Relaxed structures from a DFT study of the aqueous cleavage of the Ge-Ge bond of Ge(GeH3)(OH)2-GeH3 (a cluster model of germanium) by acid hydrolysis with H3O⁺; 3 further explicit waters

They can include metastable forms and fragments. Learned potentials proposed many of the starting structures.

The reactants' complex (3 Ge, 17 H and 6 O atoms, charge +1, singlet), relaxed in B3LYP-D4 in a continuum of water:
26
pbc="F F F"
O -0.72 0.504 1.154
Ge -0.295 0.81 -0.702
O 0.933 -0.491 -1.012
Ge 0.914 2.934 -0.661
Ge -2.418 0.321 -1.817
O -1.598 -1.887 1.443
O 1.354 0.813 2.615
O -0.415 -2.908 -0.827
O 2.958 -0.414 0.825
H 0.084 0.646 1.785
H 0.515 -1.385 -1.023
H 0.156 3.89 0.272
H 2.335 2.669 -0.141
H 0.951 3.49 -2.093
H -2.274 0.719 -3.295
H -3.517 1.153 -1.138
H -2.709 -1.182 -1.686
H -1.243 -2.337 0.638
H -1.103 -0.436 1.317
H -2.564 -1.946 1.369
H 1.583 1.751 2.701
H 2.043 0.422 2.011
H 0.101 -3.726 -0.737
H -1.029 -3.072 -1.561
H 2.281 -0.465 0.105
H 3.675 0.126 0.46

The products' complex (3 Ge, 17 H and 6 O atoms, charge +1, singlet), relaxed in B3LYP-D4 in a continuum of water:
26
pbc="F F F"
O -1.269 0.981 2.004
Ge -1.241 0.014 0.481
O -0.476 1.302 -0.553
Ge -3.339 -0.925 -0.345
Ge 0.655 -1.651 -2.839
O 0.886 2.513 2.678
O 0.07 -1.2 0.817
O 1.843 2.001 0.366
O 2.664 -0.398 0.604
H -1.75 0.537 2.721
H -0.481 1.065 -1.496
H -3.978 -1.675 0.831
H -4.199 0.255 -0.811
H -2.974 -1.866 -1.498
H 1.922 -0.96 -2.307
H 0.936 -2.244 -4.231
H -0.486 -0.623 -2.943
H 1.561 2.257 1.326
H 0.082 1.946 2.559
H 1.382 2.113 3.409
H -0.053 -2.018 0.306
H 1.751 -0.779 0.676
H 0.956 1.802 -0.092
H 2.283 1.068 0.443
H 0.238 -2.775 -1.874
H 3.017 -0.742 -0.233

An intermediate (3 Ge, 17 H and 6 O atoms, charge +1, singlet), relaxed in B3LYP-D4 in a continuum of water:
26
pbc="F F F"
O 0.259 -1.176 -0.322
Ge -0.536 0.304 0.386
O -2.027 0.223 -0.996
Ge 0.436 2.395 -0.422
Ge -1.89 -0.178 2.363
O 1.389 0.348 1.895
O 1.316 -0.639 -2.76
O -1.097 0.42 -3.373
O 1.708 -2.369 1.768
H 0.759 -1.696 0.345
H -2.582 -0.574 -0.944
H 1.8 2.067 -1.05
H -0.496 3.041 -1.46
H 0.617 3.328 0.786
H -1.748 0.998 3.342
H -3.359 -0.359 1.944
H -1.343 -1.468 2.995
H 1.617 -0.592 2.079
H -1.697 0.306 -1.969
H 1.207 0.754 2.757
H 1.034 -0.874 -1.839
H 1.994 0.045 -2.644
H -1.01 1.354 -3.621
H -0.167 0.089 -3.246
H 1.246 -2.964 2.379
H 2.57 -2.783 1.607

An intermediate (3 Ge, 17 H and 6 O atoms, charge +1, singlet), relaxed in B3LYP-D4 in a continuum of water:
26
pbc="F F F"
O -1.212 0.28 1.855
Ge -1.084 -0.532 0.255
O -0.687 0.873 -0.864
Ge -2.936 -1.902 -0.556
Ge 1.083 -1.75 -2.734
O 0.906 1.824 2.345
O 0.51 -1.385 0.49
O 0.741 2.735 -0.048
O 2.32 -0.251 1.746
H -2.123 0.516 2.096
H -0.389 0.553 -1.743
H -2.576 -2.259 -2.002
H -3.004 -3.132 0.354
H -4.195 -1.033 -0.464
H 2.377 -1.388 -3.595
H 0.39 -2.638 -3.863
H 0.29 -0.402 -3.135
H 0.265 3.581 -0.125
H 0.035 1.342 2.354
H 0.976 2.343 3.163
H 0.837 -1.694 -0.414
H 1.558 -0.757 1.177
H 0.122 1.955 -0.435
H 0.853 2.523 0.946
H 1.892 0.62 2.055
H 3.051 -0.024 1.142
